Relaxed structures from a DFT study of these cases:
- (3-aminopropyl)triethoxysilane adsorbed on amorphous Si3N4 with 4.3 NH2 and 4.3 NH per nm²
- the reaction APTES → C9H22NO3Si* + H* (by N-H scission, opening one of the surface's Si-N bonds; APTES = (3-aminopropyl)triethoxysilane) on amorphous Si3N4 with 4.3 NH2 and 4.3 NH per nm²
- the reaction APTES → SiC9H23NO3* (in which the surface's N-Si bond parts; APTES = (3-aminopropyl)triethoxysilane) on amorphous Si3N4 with 4.3 NH2 and 4.3 NH per nm²
- the reaction N-H* + APTES → N-Si(OEt)2(C3H8N)* + EtOH (APTES = (3-aminopropyl)triethoxysilane) on amorphous Si3N4 with 4.3 NH2 and 4.3 NH per nm²
- the reaction NH2* + APTES → C9H22NO3Si* + NH3 (APTES = (3-aminopropyl)triethoxysilane) on amorphous Si3N4 with 4.3 NH2 and 4.3 NH per nm²

They can include metastable forms and reference structures, such as a clean host or a free molecule. Learned potentials proposed many of the starting structures, and made any amorphous part.

A slab (C9H51N47O3Si32), relaxed in r2SCAN+rVV10 with the first 39 atoms held:
142
Lattice="10.7284 0 0 0.5929 10.8538 0 0 0 32.5" pbc="T T F"
H 2.188 4.547 6
H 5.754 2.33 6.18
H 10.494 4.261 6.169
H 3.997 7.335 6.398
H 6.981 8.052 6.418
H 3.483 2.948 6.589
H 6.258 10.457 6.727
H 5.228 4.859 6.786
Si 1.007 4.577 6.898
H 1.956 8.568 7.009
H 10.335 1.802 7.179
N 3.734 6.919 7.282
Si 5.192 1.868 7.478
N 3.711 2.662 7.536
N 8.811 6.255 7.483
H 2.967 10.382 7.474
N 5.474 0.144 7.553
H 8.732 0.884 7.606
H 11.187 8.916 7.608
N 0.959 6.191 7.706
Si 7.428 7.49 7.714
N 8.138 0.096 7.828
Si 4.791 5.75 7.882
Si 2.231 7.385 7.867
N 10.335 8.554 8.019
N 1.193 3.546 8.275
Si 10.277 6.88 8.401
N 3.258 10.443 8.433
Si 10.619 2.415 8.501
N 6.178 6.616 8.522
Si 6.697 0.455 8.707
N 6.376 2.136 8.839
Si 2.889 3.427 8.774
Si 9.291 9.658 8.783
Si 8.696 4.95 8.914
N 7.897 8.588 8.904
N 9.094 3.269 8.985
N 3.942 4.813 9.137
N 2.371 7.853 9.543
Si 2.248 0.802 9.607
N 0.53 1.134 9.575
Si 3.464 9.269 9.641
Si 7.493 3.031 9.838
N 9.797 5.97 9.786
N 7.276 4.748 9.899
N 3.069 2.267 9.998
N 4.972 8.644 9.989
Si 6.627 8.931 10.017
Si 6.412 6.202 10.217
N 7.12 10.533 10.341
N 9.689 10.469 10.324
Si 3.911 5.093 10.822
N 3.387 10.572 10.801
Si 10.563 0.224 10.945
Si 1.976 7.094 11.11
N 6.965 7.628 11.135
N 5.005 6.277 11.241
N 2.294 5.356 11.272
Si 10.048 5.754 11.443
N 7.772 2.451 11.452
Si 8.448 10.302 11.497
Si 3.639 2.45 11.624
N 4.632 3.787 11.6
Si 4.728 7.95 11.609
N 10.524 4.119 11.812
N 0.392 7.057 11.763
N 1.008 9.687 11.761
N 3.054 7.997 12.137
N 4.713 1.248 12.226
N 10.461 1.369 12.273
Si 9.423 2.782 12.254
Si 4.293 10.717 12.258
Si 1.456 4.275 12.384
Si 10.643 8.572 12.444
N 8.96 8.834 12.352
Si 6.426 1.741 12.523
H 5.071 4.024 12.481
N 8.735 6.03 12.507
Si 7.914 7.502 12.545
N 2.215 2.718 12.588
N 5.179 9.287 12.67
N 7.316 0.318 12.864
H 6.117 9.459 13.002
Si 2.183 9.268 13.126
Si 1.245 1.423 13.233
H 8.535 5.285 13.167
N 2.311 0.024 13.34
H 8.03 10.746 13.769
N 6.215 2.776 13.859
N 8.983 3.252 13.877
N 1.537 5.007 13.963
H 1.009 5.869 14.04
N 7.026 7.614 14.037
N 0.733 8.746 13.969
H 6.863 3.511 14.091
H 6.211 7.019 14.126
H 4.257 8.774 14.263
H 8.477 2.541 14.393
H 5.373 2.763 14.418
H 9.836 3.437 14.398
H 1.25 4.365 14.696
H 4.279 5.123 14.726
H 3.217 7.581 14.688
H 0.754 8.056 14.707
N 3.329 8.592 14.678
N 0.721 1.88 14.822
H 7.61 7.469 14.852
H 4.251 0.11 14.998
H 10.621 1.38 15.122
H 1.417 1.791 15.555
H 5.697 4.971 15.803
C 4.619 5.145 15.765
C 3.227 9.171 16.035
H 2.607 10.07 15.972
C 5.159 10.84 16.039
H 6.254 10.825 16.024
O 4.184 2.798 16.08
H 4.42 6.141 16.174
H 5.287 8.693 16.377
H 2.799 4.268 16.504
C 3.879 4.109 16.578
C 4.603 9.517 16.608
H 6.864 2.218 16.683
H 2.71 8.454 16.678
Si 4.007 1.464 17.007
O 2.425 1.429 17.419
H 0.061 0.191 17.486
H 4.164 4.172 17.635
H 4.542 9.56 17.701
C 7.05 2.327 17.755
H 8.113 2.153 17.937
H 6.816 3.356 18.036
H 10.678 1.818 18.175
H 6.457 0.319 18.28
C 0.319 0.805 18.35
O 4.817 1.572 18.431
C 1.817 0.831 18.559
C 6.22 1.351 18.568
H 2.793 10.668 18.705
H 10.546 0.397 19.23
H 2.08 1.411 19.449
H 6.445 1.453 19.632

A slab (H28N46Si31), relaxed in r2SCAN+rVV10 with the first 39 atoms held:
105
Lattice="10.7284 0 0 0.5929 10.8538 0 0 0 32.5" pbc="T T F"
H 2.188 4.547 6
H 5.754 2.33 6.18
H 10.494 4.26 6.169
H 3.997 7.335 6.398
H 6.981 8.052 6.418
H 3.483 2.948 6.589
H 6.258 10.457 6.727
H 5.228 4.858 6.786
Si 1.007 4.578 6.898
H 1.956 8.568 7.009
H 10.335 1.802 7.178
N 3.734 6.919 7.282
Si 5.192 1.868 7.478
N 3.711 2.662 7.536
N 8.811 6.255 7.483
H 2.967 10.382 7.474
N 5.474 0.144 7.553
H 8.732 0.884 7.606
H 11.187 8.916 7.608
N 0.959 6.191 7.706
Si 7.428 7.49 7.714
N 8.138 0.096 7.828
Si 4.791 5.75 7.882
Si 2.231 7.385 7.867
N 10.335 8.554 8.019
N 1.193 3.546 8.276
Si 10.277 6.88 8.401
N 3.258 10.443 8.433
Si 10.619 2.415 8.501
N 6.178 6.616 8.522
Si 6.696 0.455 8.708
N 6.376 2.136 8.84
Si 2.89 3.427 8.774
Si 9.291 9.658 8.783
Si 8.696 4.95 8.914
N 7.897 8.588 8.904
N 9.094 3.269 8.985
N 3.942 4.813 9.137
N 2.371 7.853 9.543
Si 2.208 0.774 9.623
N 0.489 1.076 9.574
Si 3.515 9.248 9.625
Si 7.542 2.99 9.781
N 9.813 5.949 9.779
N 7.288 4.706 9.929
N 3.052 2.238 10.013
N 5.031 8.657 10.059
Si 6.726 8.966 10.137
Si 6.478 6.212 10.219
N 7.03 10.662 10.287
N 9.595 10.409 10.409
Si 3.962 5.056 10.838
N 3.317 10.513 10.828
Si 10.524 0.114 10.961
Si 1.937 7.023 11.113
N 7.149 7.593 11.132
N 8.106 2.133 11.179
Si 7.734 0.374 11.291
N 2.331 5.299 11.3
N 5.065 6.253 11.258
Si 10.007 5.654 11.431
N 4.645 3.714 11.616
Si 4.692 7.904 11.629
Si 3.609 2.405 11.653
N 10.55 4.03 11.745
N 11.081 6.939 11.826
N 0.863 9.532 11.783
Si 9.527 2.646 12.17
N 3.028 7.924 12.15
N 10.56 1.252 12.287
Si 4.216 10.582 12.303
N 4.534 1.152 12.39
H 5.229 3.925 12.411
Si 1.434 4.2 12.378
N 8.646 5.805 12.449
N 2.204 2.658 12.623
N 5.22 9.228 12.624
Si 7.848 7.287 12.668
Si 10.624 8.381 12.672
N 7.307 0.247 12.928
Si 2.108 9.23 12.94
Si 6.044 1.234 13.143
H 8.466 5.039 13.087
N 8.994 8.476 13.08
Si 1.276 1.326 13.317
H 8.637 9.411 13.319
N 2.867 10.71 13.399
H 5.591 9.046 13.548
N 8.941 3.039 13.769
H 6.03 6.44 13.939
N 1.283 4.803 14.006
N 6.72 7.178 13.977
N 0.968 8.588 14.034
H 0.93 5.751 14.07
H 8.802 2.172 14.285
N 6.015 2.445 14.295
H 9.653 3.56 14.275
H 2.138 4.746 14.547
H 5.158 2.878 14.6
H 6.868 2.909 14.578
H 1.115 7.947 14.796
N 0.858 1.679 14.935
H 7.129 7.216 14.9
H 0.85 2.639 15.244
H 1.193 1.05 15.647

A slab (C9H51N47O3Si32), relaxed in r2SCAN+rVV10 with the first 39 atoms held:
142
Lattice="10.7284 0 0 0.5929 10.8538 0 0 0 32.5" pbc="T T F"
H 2.188 4.547 6
H 5.754 2.33 6.18
H 10.494 4.26 6.169
H 3.997 7.335 6.398
H 6.981 8.052 6.418
H 3.483 2.948 6.589
H 6.258 10.457 6.727
H 5.228 4.858 6.786
Si 1.007 4.578 6.898
H 1.956 8.568 7.009
H 10.335 1.802 7.178
N 3.734 6.919 7.282
Si 5.192 1.868 7.478
N 3.711 2.662 7.536
N 8.811 6.255 7.483
H 2.967 10.382 7.474
N 5.474 0.144 7.553
H 8.732 0.884 7.606
H 11.187 8.916 7.608
N 0.959 6.191 7.706
Si 7.428 7.49 7.714
N 8.138 0.096 7.828
Si 4.791 5.75 7.882
Si 2.231 7.385 7.867
N 10.335 8.554 8.019
N 1.193 3.546 8.275
Si 10.277 6.88 8.401
N 3.258 10.443 8.433
Si 10.619 2.415 8.501
N 6.178 6.616 8.522
Si 6.696 0.455 8.708
N 6.376 2.136 8.839
Si 2.89 3.427 8.774
Si 9.291 9.658 8.783
Si 8.696 4.95 8.914
N 7.897 8.588 8.904
N 9.094 3.269 8.985
N 3.942 4.813 9.137
N 2.371 7.853 9.543
Si 2.193 0.776 9.618
N 0.472 1.07 9.574
Si 3.509 9.247 9.623
Si 7.543 2.987 9.784
N 9.813 5.953 9.778
N 7.286 4.709 9.927
N 3.039 2.235 10.019
N 5.03 8.66 10.047
Si 6.72 8.974 10.109
Si 6.471 6.213 10.221
N 7.013 10.665 10.284
N 9.569 10.401 10.418
Si 3.973 5.042 10.841
N 3.281 10.508 10.821
Si 10.501 0.096 10.956
Si 1.965 7.026 11.111
N 8.117 2.129 11.174
N 7.095 7.627 11.171
Si 7.701 0.388 11.313
N 2.346 5.301 11.293
N 5.064 6.248 11.256
Si 10.039 5.64 11.424
N 4.64 3.701 11.616
Si 4.728 7.909 11.632
Si 3.638 2.374 11.66
N 10.587 4.013 11.723
N 0.384 6.924 11.825
N 0.852 9.521 11.789
Si 9.536 2.652 12.14
N 3.053 7.945 12.151
N 10.537 1.233 12.287
H 5.375 3.827 12.294
Si 4.177 10.582 12.285
N 4.529 1.117 12.411
Si 1.466 4.207 12.383
N 8.66 5.791 12.414
N 2.219 2.644 12.636
Si 7.863 7.262 12.674
Si 10.631 8.354 12.668
N 5.17 9.217 12.711
H 6.154 9.489 12.711
N 7.249 0.184 12.922
Si 2.099 9.225 12.943
H 8.514 5.034 13.075
N 9.007 8.451 13.082
Si 1.254 1.334 13.271
H 8.642 9.403 13.265
Si 5.957 1.097 13.393
N 2.842 10.71 13.397
N 8.947 3.095 13.722
H 5.952 6.552 13.908
H 6.996 3.17 13.996
N 1.379 4.907 13.966
H 1.537 5.902 14.032
N 6.773 7.133 14.008
N 0.97 8.57 14.043
N 6.149 2.624 14.127
H 8.642 2.259 14.214
H 9.719 3.477 14.263
H 5.34 3.183 14.354
H 5.54 10.062 14.563
H 1.873 4.406 14.688
N 0.757 1.836 14.843
H 1.116 7.893 14.774
N 5.355 0.091 14.91
H 7.223 6.933 14.892
H 4.037 4.974 14.964
H 3.567 1.107 15.156
H 0.162 1.194 15.35
H 1.485 2.195 15.447
H 6.794 10.686 15.415
C 4.397 0.801 15.793
C 4.31 5.203 15.997
H 4.447 6.286 16.07
H 4.897 1.698 16.153
H 5.259 4.716 16.233
H 4.174 9.827 16.558
H 2.278 5.248 16.729
O 3.028 3.331 16.83
C 4.477 10.808 16.942
H 1.815 0.542 16.967
C 3.228 4.75 16.951
H 0.333 3.23 17.358
C 2.684 0.622 17.63
H 5.282 10.64 17.665
H 3.502 4.999 17.983
Si 2.848 2.396 18.165
C 0.238 2.991 18.425
H 2.417 0.06 18.533
H 10.445 2.03 18.505
H 9.193 4.169 18.715
O 1.533 2.864 19.022
H 10.704 5.036 19.033
O 4.136 2.637 19.134
C 10.195 4.077 19.137
H 10.108 3.847 20.2
C 4.104 2.665 20.561
H 3.024 4.515 20.743
H 4.789 4.7 20.683
H 3.276 2.052 20.934
H 5.038 2.215 20.907
C 3.973 4.085 21.067
H 4.009 4.105 22.158
